Relaxed surfaces of P6N12Mg4Te (P63mc)

Miller indices refer to the conventional cell with roughly a = 11.9 Å, c = 5.0 Å. A slab's termination, or an adsorbate's site, needn't be the most stable one. Unless it was free, the lattice is the bulk crystal's, which may come from another functional.

A (11-20) slab (16 Mg, 48 N, 24 P and 4 Te atoms), relaxed in r2SCAN with the first 36 atoms held:
92
Lattice="5.1288 0 0 0 20.9952 0 0 0 26.4416" pbc="T T F"
Mg 1.253 4.201 11.693
N 4.304 4.174 11.693
Te 1.536 6.998 11.693
Mg 4.11 6.998 11.693
N 4.046 9.214 11.693
N 1.482 11.782 11.693
Mg 1.546 13.997 11.693
Te 4.101 13.997 11.693
N 1.74 16.822 11.693
Mg 3.817 16.794 11.693
P 3.849 9.688 13.221
P 1.285 11.307 13.221
P 3.849 4.331 13.259
P 1.285 16.664 13.259
N 2.305 3.776 13.394
N 4.869 17.219 13.394
N 4.046 5.891 13.612
N 2.305 10.083 13.634
N 4.869 10.913 13.634
N 1.482 15.104 13.612
N 4.869 3.361 14.113
Mg 1.253 8.397 14.116
N 4.304 8.411 14.14
N 1.74 12.584 14.14
Mg 3.817 12.598 14.116
N 2.305 17.634 14.113
P 1.285 3.521 14.662
P 3.849 17.474 14.662
P 3.849 6.976 14.786
P 1.285 14.019 14.786
N 1.74 2.087 15.308
Mg 3.817 2.101 15.332
N 2.305 7.137 15.335
N 4.869 13.859 15.335
Mg 1.253 18.895 15.332
N 4.304 18.908 15.308
N 4.802 1.1 6.459
Mg 3.719 20.541 7.021
P 1.008 0.983 7.217
N 1.767 20.614 7.18
N 2.384 14.323 7.45
N 4.994 6.632 7.508
N 1.787 4.646 7.672
P 1.309 6.092 7.703
P 3.807 14.899 7.724
N 4.215 16.361 7.72
N 2.384 7.246 7.947
N 4.909 13.774 7.977
N 4.303 18.962 8.032
N 1.691 2.085 8.065
Mg 1.169 19.041 8.211
P 3.888 6.975 8.636
P 1.306 14.029 8.621
P 3.89 17.634 8.729
P 1.35 3.485 8.757
N 4.323 8.429 9.242
Mg 1.257 8.487 9.197
Mg 3.807 12.513 9.232
N 2.279 17.635 9.213
N 4.975 3.556 9.253
N 1.74 12.591 9.258
N 2.339 10.115 9.742
N 4.9 10.894 9.749
N 3.887 5.92 9.831
N 1.383 15.12 9.791
N 2.353 3.692 10.039
P 3.871 4.291 10.115
P 1.259 16.712 10.129
N 4.862 17.305 10.051
P 3.867 9.687 10.173
P 1.298 11.315 10.175
N 2.299 20.584 15.412
N 4.866 0.42 15.655
N 1.47 4.596 15.814
N 4.028 16.402 15.818
P 3.776 20.24 16.043
P 1.292 0.729 16.053
N 4.855 6.673 16.07
N 2.285 14.318 16.071
P 1.322 6.17 16.246
P 3.879 14.824 16.243
N 1.559 0.816 17.645
Mg 3.799 6.033 17.741
Mg 1.209 14.939 17.737
N 3.682 20.127 17.654
Mg 1.522 4.029 17.842
N 1.746 6.13 17.781
N 4.289 14.856 17.785
Mg 4.025 16.953 17.849
Te 4.096 3.274 18.406
Te 1.457 17.697 18.433
P 2.625 20.984 18.534

A (21-30) slab (24 Mg, 72 N, 36 P and 6 Te atoms), relaxed in r2SCAN with the first 56 atoms held:
138
Lattice="5.1288 0 0 0 32.0707 0 0 0 26.2271" pbc="T T F"
P 3.849 9.802 10.799
N 4.869 11.083 10.973
N 2.305 10.268 11.13
Mg 3.817 12.829 11.128
Mg 1.253 19.242 11.132
N 4.304 19.251 11.106
N 4.869 21.803 11.13
N 1.74 12.82 11.154
N 2.305 20.988 11.287
P 1.285 14.351 11.517
P 1.285 22.269 11.461
P 3.849 4.549 11.848
P 3.849 20.678 11.767
N 4.046 6.147 11.9
Mg 1.253 8.704 11.922
N 4.304 8.722 11.942
Mg 3.817 27.945 11.924
N 1.74 27.972 11.918
N 2.305 4.029 12.086
N 4.869 14.297 12.086
N 4.046 16.876 12.1
Mg 1.546 25.198 12.452
Te 4.101 25.198 12.452
N 2.305 14.84 12.714
P 3.849 15.411 12.742
P 3.849 7.435 12.848
N 4.869 3.758 12.871
N 1.482 23.023 12.871
P 1.285 4.019 13.379
N 2.305 7.696 13.357
N 4.046 20.501 13.356
P 1.285 28.114 13.485
N 4.869 28.684 13.513
Te 1.536 18.326 13.775
Mg 4.11 18.326 13.775
N 4.869 7.424 14.141
N 1.482 26.649 14.127
N 2.305 29.228 14.141
N 1.74 2.732 14.285
Mg 3.817 2.75 14.305
N 1.482 5.307 14.327
Mg 1.253 15.579 14.303
N 4.304 15.552 14.309
P 1.285 6.905 14.379
P 1.285 22.846 14.46
P 3.849 29.174 14.71
P 3.849 21.256 14.766
N 4.869 22.537 14.94
N 4.869 1.186 15.097
N 2.305 21.721 15.097
N 1.74 24.274 15.121
Mg 3.817 24.283 15.095
Mg 1.253 30.696 15.099
N 4.304 30.705 15.073
N 2.305 0.371 15.254
P 1.285 1.652 15.428
N 0.165 9.882 6.937
N 2.724 9.934 6.926
N 3.99 3.735 7.751
P 4.004 9.871 7.826
P 1.44 10.247 7.774
Te 4.076 13.355 7.964
Mg 3.784 16.268 8.012
N 1.749 16.359 7.959
N 4.165 27.03 8.078
N 2.444 24.859 8.249
N 4.259 29.822 8.248
Mg 1.511 14.326 8.272
P 3.834 25.564 8.387
Mg 4.061 5.573 8.577
Mg 1.134 30.011 8.626
Mg 3.756 31.759 8.622
N 4.933 24.481 8.824
N 1.732 31.952 8.77
N 1.463 11.279 8.918
P 3.875 28.446 8.93
P 1.203 1.302 9.13
P 3.816 2.987 9.068
Te 1.497 6.88 9.13
N 4.728 1.481 9.208
N 4.024 9.339 9.262
N 2.16 2.519 9.447
P 1.341 24.734 9.427
N 2.264 28.471 9.393
P 1.322 16.665 9.458
N 4.842 17.185 9.523
N 1.466 15.184 10.18
N 2.285 17.785 10.216
N 4.263 4.067 10.315
Mg 1.273 4.262 10.279
Mg 3.831 23.35 10.261
N 1.725 23.389 10.304
N 4.876 28.223 10.253
N 1.42 26.017 10.376
P 1.265 27.63 10.411
P 1.279 11.383 10.541
P 3.842 17.713 10.724
P 1.277 25.812 15.503
P 3.844 0.071 15.686
P 3.829 15.895 15.816
Mg 3.837 7.192 15.948
N 1.699 7.387 15.912
N 3.985 17.508 15.851
N 4.289 20.135 15.923
N 2.311 15.302 15.974
Mg 1.266 20.175 15.966
N 4.849 25.739 16.011
N 4.03 28.341 16.047
N 2.278 26.34 16.704
N 4.724 8.935 16.78
N 4.829 15.053 16.834
P 3.905 18.791 16.8
P 3.886 26.86 16.769
N 1.459 2.115 16.965
N 2.163 9.972 17.02
Te 4.062 4.574 17.097
P 3.767 10.152 17.097
P 1.251 8.467 17.159
N 4.028 0.175 17.309
P 1.311 15.079 17.298
N 2.368 19.043 17.403
N 4.296 11.573 17.457
Mg 1.192 11.766 17.605
Mg 3.699 13.514 17.602
Mg 1.497 5.881 17.65
P 1.27 17.96 17.84
N 1.695 13.702 17.979
N 5.008 18.665 17.978
Mg 4.076 29.198 17.955
N 1.6 16.494 18.149
Mg 1.22 27.257 18.215
N 4.313 27.166 18.268
Te 1.511 30.169 18.263
P 1.439 1.583 18.401
P 4.005 1.206 18.453
N 1.425 7.719 18.476
N 0.16 1.52 19.301
N 2.73 1.572 19.29

A (11-20) slab (16 Mg, 48 N, 24 P and 4 Te atoms), relaxed in r2SCAN with the first 36 atoms held:
92
Lattice="5.1288 0 0 0 20.9952 0 0 0 24.9142" pbc="T T F"
P 3.849 6.976 10.128
P 1.285 14.019 10.128
P 1.285 3.521 10.253
P 3.849 17.474 10.253
N 4.869 3.361 10.801
Mg 1.253 8.397 10.798
N 4.304 8.411 10.774
N 1.74 12.584 10.774
Mg 3.817 12.598 10.798
N 2.305 17.634 10.801
N 4.046 5.891 11.302
N 2.305 10.083 11.28
N 4.869 10.913 11.28
N 1.482 15.104 11.302
N 2.305 3.776 11.52
N 4.869 17.219 11.52
P 3.849 4.331 11.655
P 3.849 9.688 11.693
P 1.285 11.307 11.693
P 1.285 16.664 11.655
Mg 1.253 4.201 13.221
N 4.304 4.174 13.221
Te 1.536 6.998 13.221
Mg 4.11 6.998 13.221
N 4.046 9.214 13.221
N 1.482 11.782 13.221
Mg 1.546 13.997 13.221
Te 4.101 13.997 13.221
N 1.74 16.822 13.221
Mg 3.817 16.794 13.221
P 3.849 9.688 14.748
P 1.285 11.307 14.748
P 3.849 4.331 14.786
P 1.285 16.664 14.786
N 2.305 3.776 14.922
N 4.869 17.219 14.922
Te 4.557 2.643 6.21
Te 1.993 18.353 6.21
N 1.884 5.994 7.119
N 4.449 15.001 7.119
Mg 1.825 3.801 7.186
Mg 3.919 5.983 7.174
Mg 1.355 15.012 7.174
Mg 4.39 17.194 7.186
N 1.093 1.869 7.261
N 3.658 19.126 7.261
P 1.074 0.947 8.597
P 1.384 6.121 8.64
P 3.948 14.875 8.64
P 3.639 20.049 8.597
N 4.898 6.639 8.83
N 2.334 14.356 8.83
N 4.652 0.389 8.884
N 2.088 20.606 8.884
N 1.511 4.535 9.082
N 4.076 16.46 9.082
N 2.307 7.121 9.596
N 4.872 13.875 9.596
N 1.668 1.961 9.804
N 4.232 19.034 9.804
Mg 3.698 1.83 9.978
Mg 1.133 19.165 9.978
N 4.014 5.905 15.142
N 1.45 15.09 15.142
N 2.319 10.104 15.169
N 4.884 10.892 15.169
N 4.858 3.33 15.656
N 4.29 8.425 15.668
Mg 1.23 8.477 15.679
Mg 3.795 12.518 15.679
N 1.725 12.57 15.668
N 2.293 17.666 15.656
P 1.311 3.425 16.192
P 3.875 17.57 16.192
Mg 3.777 1.534 16.301
P 3.87 6.991 16.317
P 1.306 14.004 16.317
Mg 1.213 19.461 16.301
N 1.868 2.09 16.792
N 4.432 18.906 16.792
N 2.326 7.208 16.922
N 4.891 13.787 16.922
N 0.036 0.264 17.076
N 2.6 20.731 17.076
P 1.202 6.121 17.229
P 3.766 14.875 17.229
N 1.524 4.643 17.271
N 4.088 16.353 17.271
N 4.934 6.757 17.509
N 2.37 14.238 17.509
P 1.455 0.811 17.849
P 4.019 20.184 17.849

A (10-10) slab (8 Mg, 24 N, 12 P and 2 Te atoms), relaxed in r2SCAN with the first 19 atoms held:
46
Lattice="5.1288 0 0 0 12.1216 0 0 0 24.8314" pbc="T T F"
N 1.482 6.061 10.545
N 1.74 3.614 11.347
N 1.74 8.507 11.347
Mg 3.817 3.638 11.361
Mg 3.817 8.483 11.361
N 4.869 2.42 12.621
N 4.869 9.702 12.621
P 1.285 2.968 12.782
Mg 1.546 6.061 12.76
Te 4.101 6.061 12.76
P 1.285 9.154 12.782
N 2.305 1.701 13.037
N 2.305 10.421 13.037
N 4.304 0 13.434
Mg 1.253 0 13.462
P 3.849 1.565 13.592
P 3.849 10.556 13.592
N 1.482 4.142 13.867
N 1.482 7.979 13.867
N 4.291 3.472 7.108
Mg 1.124 3.398 7.307
N 4.167 5.978 8.076
P 3.905 4.345 8.334
N 2.283 4.118 8.791
P 3.814 7.242 8.836
N 2.415 7.941 8.912
N 4.927 8.07 9.631
N 4.87 4.07 9.698
P 1.276 4.507 10.051
P 1.335 7.58 10.062
N 4.031 1.902 15.134
N 4.139 10.102 15.111
P 1.281 4.429 15.443
P 1.371 7.553 15.42
N 1.758 6.003 15.567
Mg 3.804 5.99 15.676
P 3.849 8.764 15.799
N 4.862 4.353 15.948
N 4.983 7.71 16.083
P 3.893 3.049 16.312
N 2.468 8.322 16.328
N 2.285 3.574 16.412
Mg 4.091 0.476 16.699
Te 1.528 11.668 16.847
Mg 1.234 2.219 17.595
N 4.321 2.311 17.635

A (10-11) slab (24 Mg, 72 N, 36 P and 6 Te atoms), relaxed in r2SCAN with the first 52 atoms held:
138
Lattice="12.1216 0 0 6.0608 11.6835 0 0 0 28.1323" pbc="T T F"
N 12.122 4.514 11.756
Mg 9.699 9.22 11.768
Mg 14.544 9.22 11.768
Te 6.061 3.818 11.869
N 10.181 11.197 11.974
N 14.062 11.197 11.974
Mg 3.638 2.437 12.228
Mg 8.483 2.437 12.228
N 2.42 4.032 12.62
N 9.702 4.032 12.62
Te 12.122 8.088 12.637
P 4.495 7.23 12.776
P 7.626 7.23 12.776
N 6.061 7.572 13.116
N 8.48 8.55 13.267
N 15.763 8.55 13.267
P 10.594 11.52 13.535
P 13.649 11.52 13.535
Mg 12.122 5.45 13.61
N 4.142 5.915 13.638
N 7.979 5.915 13.638
N 4.12 1.385 13.914
N 8.001 1.385 13.914
P 2.968 4.854 13.938
P 9.154 4.854 13.938
N 12.122 11.18 13.92
Mg 6.061 4.948 14.182
N 9.675 10.572 14.504
N 14.568 10.572 14.504
N 10.421 5.53 14.742
N 13.822 5.53 14.742
P 9.029 9.084 14.725
P 15.214 9.084 14.725
Mg 12.122 9.218 14.95
N 3.614 3.764 14.976
N 8.507 3.764 14.976
Mg 6.061 8.459 14.994
P 4.533 2.417 15.128
P 7.588 2.417 15.128
N 6.061 2.93 15.097
N 10.203 8.195 15.378
N 14.04 8.195 15.378
N 7.762 9.303 15.753
N 16.482 9.303 15.753
P 10.556 6.707 15.886
P 13.687 6.707 15.886
N 12.122 6.765 16.364
Mg 9.699 11.472 16.376
Mg 14.544 11.472 16.376
Te 6.061 6.07 16.477
N 4.12 1.765 16.582
N 8.001 1.765 16.582
Te 6.061 0.848 6.666
Mg 9.957 7.293 7.241
Mg 14.286 7.293 7.241
Te 12.122 5.582 7.271
N 9.919 9.286 7.411
N 14.325 9.286 7.411
Mg 9.437 11.515 7.608
Mg 14.806 11.515 7.608
N 2.043 1.488 8.193
N 10.079 1.488 8.193
N 6.061 5.349 8.539
P 4.495 4.901 8.623
P 7.626 4.901 8.623
Mg 12.122 2.368 8.682
N 4.13 3.404 8.732
N 7.991 3.404 8.732
N 3.61 6.225 8.694
N 8.511 6.225 8.694
P 10.558 9.353 8.856
P 13.685 9.353 8.856
Mg 6.061 2.287 9.091
N 12.122 8.901 9.149
P 2.738 2.323 9.312
P 9.384 2.323 9.312
N 10.161 10.838 9.419
N 14.082 10.838 9.419
N 9.751 8.288 9.918
N 14.492 8.288 9.918
N 10.463 3.245 10.12
N 13.78 3.245 10.12
Mg 12.122 6.954 10.099
P 9.114 6.849 10.163
P 15.129 6.849 10.163
N 3.648 1.549 10.426
N 8.474 1.549 10.426
N 6.061 0.71 10.479
Mg 6.061 6.288 10.522
P 4.535 0.184 10.551
P 7.586 0.184 10.551
N 10.277 5.897 10.701
N 13.967 5.897 10.701
N 4.314 7.042 11.155
N 7.807 7.042 11.155
P 10.589 4.398 11.254
P 13.654 4.398 11.254
Mg 3.59 4.678 16.798
Mg 8.532 4.678 16.798
N 9.685 6.287 17.209
N 14.559 6.287 17.209
P 7.612 9.552 17.391
P 16.631 9.552 17.391
Te 12.122 10.196 17.519
N 6.061 9.964 17.737
N 8.576 10.771 17.806
N 15.667 10.771 17.806
P 4.518 2.078 18.14
P 7.604 2.078 18.14
N 7.892 8.203 18.301
N 16.351 8.203 18.301
Mg 12.122 6.888 18.394
N 6.061 2.181 18.492
N 3.878 3.57 18.482
N 8.244 3.57 18.482
P 9.07 7.113 18.519
P 15.174 7.113 18.519
Mg 6.061 7.257 18.916
N 4.08 0.834 19.055
N 8.042 0.834 19.055
N 10.432 7.694 19.254
N 13.811 7.694 19.254
P 8.918 11.428 19.343
P 15.325 11.428 19.343
Mg 6.061 11.506 19.356
P 4.492 4.65 19.545
P 7.63 4.65 19.545
N 6.061 5.077 19.48
N 3.722 6.029 19.486
N 8.399 6.029 19.486
Mg 6.061 0.354 19.6
P 10.767 9.171 19.788
P 13.477 9.171 19.788
N 1.673 0.296 20.144
N 10.449 0.296 20.144
N 9.746 10.248 20.148
N 14.497 10.248 20.148
N 12.122 9.204 20.626

A (11-20) slab (32 Mg, 96 N, 48 P and 8 Te atoms), relaxed in r2SCAN with the first 60 atoms held:
184
Lattice="5.1288 0 0 0 41.9904 0 0 0 26.4416" pbc="T T F"
N 4.046 5.891 11.302
N 2.305 10.083 11.28
N 4.869 10.913 11.28
N 1.482 15.104 11.302
N 4.046 26.886 11.302
N 2.305 31.078 11.28
N 4.869 31.908 11.28
N 1.482 36.1 11.302
N 2.305 3.776 11.52
N 4.869 17.219 11.52
N 2.305 24.771 11.52
N 4.869 38.214 11.52
P 3.849 4.331 11.655
P 3.849 9.688 11.693
P 1.285 11.307 11.693
P 1.285 16.664 11.655
P 3.849 25.326 11.655
P 3.849 30.683 11.693
P 1.285 32.303 11.693
P 1.285 37.659 11.655
Mg 1.253 4.201 13.221
N 4.304 4.174 13.221
Te 1.536 6.998 13.221
Mg 4.11 6.998 13.221
N 4.046 9.214 13.221
N 1.482 11.782 13.221
Mg 1.546 13.997 13.221
Te 4.101 13.997 13.221
N 1.74 16.822 13.221
Mg 3.817 16.794 13.221
Mg 1.253 25.196 13.221
N 4.304 25.169 13.221
Te 1.536 27.994 13.221
Mg 4.11 27.994 13.221
N 4.046 30.209 13.221
N 1.482 32.777 13.221
Mg 1.546 34.992 13.221
Te 4.101 34.992 13.221
N 1.74 37.817 13.221
Mg 3.817 37.789 13.221
P 3.849 9.688 14.748
P 1.285 11.307 14.748
P 3.849 30.683 14.748
P 1.285 32.303 14.748
P 3.849 4.331 14.786
P 1.285 16.664 14.786
P 3.849 25.326 14.786
P 1.285 37.659 14.786
N 2.305 3.776 14.922
N 4.869 17.219 14.922
N 2.305 24.771 14.922
N 4.869 38.214 14.922
N 4.046 5.891 15.139
N 1.482 15.104 15.139
N 4.046 26.886 15.139
N 1.482 36.1 15.139
N 2.305 10.083 15.161
N 4.869 10.913 15.161
N 2.305 31.078 15.161
N 4.869 31.908 15.161
Te 1.873 19.925 6.377
Te 4.104 3.219 6.514
Mg 1.528 4.111 7.078
N 1.769 6.182 7.131
N 4.343 15.218 7.077
N 1.613 21.739 7.15
Mg 3.81 6.003 7.185
Mg 0.998 14.388 7.301
Mg 4.38 17.442 7.32
N 3.593 19.381 7.422
P 3.888 15.019 8.609
P 3.874 41.189 8.564
P 1.3 0.817 8.725
P 1.34 6.206 8.659
P 1.286 21.746 8.713
N 4.857 6.702 8.831
N 2.344 14.374 8.801
P 3.766 20.128 8.849
P 1.278 27.166 8.884
N 4.935 27.742 8.917
N 2.39 35.271 8.942
N 1.492 4.629 9.104
N 3.958 16.56 9.127
N 4.833 21.389 9.113
N 1.543 25.643 9.124
N 4.096 37.404 9.148
N 4.896 0.435 9.231
P 3.783 35.916 9.214
N 2.336 41.587 9.199
Mg 3.865 2.229 9.329
N 4.92 13.94 9.435
N 2.329 20.652 9.493
N 1.71 23.1 9.518
N 4.905 34.831 9.528
N 1.803 2.133 9.589
N 2.303 7.171 9.612
N 2.349 28.188 9.576
N 4.351 39.992 9.72
N 4.369 19.028 9.898
Mg 3.705 22.884 9.9
P 3.851 6.975 10.107
P 1.322 14.049 10.089
P 3.887 27.984 10.107
P 1.324 35.012 10.13
P 1.281 24.521 10.2
Mg 1.166 40.311 10.169
P 1.292 3.543 10.252
P 3.828 17.568 10.335
P 3.865 38.591 10.257
Mg 1.156 19.313 10.36
N 1.745 12.603 10.725
Mg 3.856 12.599 10.705
Mg 3.797 33.506 10.721
N 4.853 3.371 10.753
Mg 1.252 8.354 10.833
N 4.316 8.424 10.777
N 4.851 24.33 10.767
Mg 1.242 29.404 10.761
N 4.313 29.418 10.792
N 1.731 33.574 10.768
N 2.286 38.653 10.789
N 2.278 17.711 10.871
Mg 1.252 8.354 15.609
N 2.278 17.711 15.57
N 4.313 29.418 15.649
N 4.853 3.371 15.688
N 4.316 8.424 15.665
N 1.745 12.603 15.717
Mg 3.856 12.599 15.736
N 4.851 24.33 15.675
Mg 1.242 29.404 15.68
Mg 3.797 33.506 15.72
N 1.731 33.574 15.674
N 2.286 38.653 15.653
P 3.828 17.568 16.107
Mg 1.156 19.313 16.082
P 1.292 3.543 16.19
P 1.281 24.521 16.241
P 3.865 38.591 16.184
P 3.851 6.975 16.335
P 3.887 27.984 16.335
P 1.324 35.012 16.311
Mg 1.166 40.311 16.272
P 1.322 14.049 16.352
N 4.369 19.028 16.544
Mg 3.705 22.884 16.541
N 4.351 39.992 16.722
N 2.303 7.171 16.829
N 1.803 2.133 16.853
N 2.329 20.652 16.949
N 1.71 23.1 16.924
N 2.349 28.188 16.865
N 4.905 34.831 16.914
N 4.92 13.94 17.007
Mg 3.865 2.229 17.113
N 4.896 0.435 17.21
P 3.783 35.916 17.228
N 2.336 41.587 17.243
N 1.492 4.629 17.338
N 3.958 16.56 17.315
N 4.833 21.389 17.329
N 1.543 25.643 17.317
N 4.096 37.404 17.294
N 4.935 27.742 17.524
N 2.39 35.271 17.499
N 4.857 6.702 17.611
N 2.344 14.374 17.641
P 3.766 20.128 17.592
P 1.278 27.166 17.558
P 1.3 0.817 17.717
P 1.286 21.746 17.729
P 1.34 6.206 17.782
P 3.888 15.019 17.833
P 3.874 41.189 17.878
N 3.593 19.381 19.02
Mg 0.998 14.388 19.141
Mg 4.38 17.442 19.122
Mg 3.81 6.003 19.256
N 1.769 6.182 19.311
N 1.613 21.739 19.292
Mg 1.528 4.111 19.364
N 4.343 15.218 19.365
Te 4.104 3.219 19.928
Te 1.873 19.925 20.065
